Relaxed surfaces of V2N (P-31m)

Miller indices refer to the conventional cell with roughly a = 4.9 Å, c = 4.5 Å. A slab's termination, or an adsorbate's site, needn't be the most stable one. Unless it was free, the lattice is the bulk crystal's, which may come from another functional.

A (21-31) slab (21 N and 42 V atoms), relaxed in r2SCAN:
63
Lattice="6.6464 0 0 2.2891 9.2977 0 0 0 25.3391" pbc="T T F"
N 6.855 2.209 7.741
V 6.725 4.132 7.685
V 4.895 1.979 7.955
V 2.144 2.345 8.108
N 7.102 5.894 8.193
N 5.043 0.067 8.252
V 3.097 0.109 8.465
V 0.302 0.464 8.615
V 7.543 7.565 9.011
V 3.477 7.126 9.106
V 1.851 4.996 9.317
N 3.803 5.278 9.26
V 5.724 5.523 9.568
N 4.012 8.868 9.682
V 6.76 2.856 9.784
N 2.111 3.12 9.886
V 4.074 3.416 9.856
V 4.943 0.782 10.278
V 2.245 1.272 10.558
V 5.409 7.981 10.851
N 7.368 8.194 10.904
N 5.351 2.517 11.143
V 2.667 8.45 11.069
V 3.644 5.847 11.31
N 5.608 6.103 11.438
V 7.573 6.33 11.507
V 1.839 3.745 11.773
V 5.816 4.219 12.025
V 6.726 1.642 12.305
N 2.054 1.873 12.405
V 4.026 2.083 12.54
N 2.289 5.465 12.67
V 7.199 8.848 12.799
N 2.525 9.057 12.934
V 4.499 9.288 13.034
V 5.409 6.711 13.314
V 2.739 7.185 13.566
V 3.652 4.6 13.832
N 5.616 4.827 13.901
V 7.581 5.083 14.029
N 5.874 8.414 14.196
V 1.911 2.48 14.271
N 3.857 2.736 14.435
V 5.816 2.949 14.488
V 6.69 0.361 14.781
V 3.993 0.85 15.061
V 7.15 7.514 15.483
N 2.467 7.81 15.453
V 4.465 8.075 15.555
N 0.566 2.062 15.657
V 5.501 5.407 15.771
V 2.727 5.935 16.022
N 7.421 5.652 16.079
V 1.101 3.804 16.233
V 3.682 3.365 16.328
V 1.987 1.168 16.724
V 5.839 1.523 16.874
N 3.892 1.565 17.087
N 4.122 5.036 17.146
V 2.434 8.585 17.231
V 6.33 8.951 17.384
N 4.369 8.721 17.598
V 4.499 6.798 17.654

A (10-10) slab (18 N and 36 V atoms), relaxed in r2SCAN:
54
Lattice="4.874 0 0 0 9.0376 0 0 0 27.223" pbc="T T F"
N 0 4.519 7.298
V 3.335 3.548 7.536
V 1.539 5.49 7.536
N 2.405 2.193 8.55
N 2.469 6.845 8.55
V 0.866 3.37 8.719
V 4.008 5.667 8.719
V 3.97 1.079 8.866
V 0.904 7.958 8.866
V 1.63 1.092 10.027
V 3.244 7.945 10.027
N 0.009 2.227 10.1
V 3.261 3.383 10.09
V 1.613 5.655 10.09
N 4.865 6.811 10.1
N 2.437 0 11.502
V 4.09 1.09 11.523
V 0.798 3.408 11.471
N 2.437 4.519 11.493
V 4.076 5.63 11.471
V 0.784 7.948 11.523
V 1.622 1.111 12.931
N 0.001 2.259 12.905
V 3.26 3.41 12.924
V 1.614 5.628 12.924
N 4.873 6.778 12.905
V 3.252 7.926 12.931
V 4.051 1.109 14.299
N 2.436 2.259 14.318
V 0.815 3.408 14.292
V 4.059 5.63 14.292
N 2.438 6.778 14.318
V 0.823 7.929 14.299
N 0 0 15.73
V 3.221 3.429 15.7
N 0 4.519 15.721
V 1.653 5.609 15.7
V 1.639 1.111 15.752
V 3.235 7.927 15.752
V 4.05 1.136 17.133
N 2.428 2.292 17.123
N 2.446 6.745 17.123
V 0.824 7.901 17.133
V 0.807 3.427 17.196
V 4.067 5.611 17.196
V 3.341 3.44 18.357
V 1.533 5.598 18.357
V 1.571 1.148 18.504
V 3.303 7.889 18.504
N 0.032 2.326 18.673
N 4.842 6.711 18.673
V 3.976 0.971 19.687
V 0.898 8.066 19.687
N 2.437 0 19.925
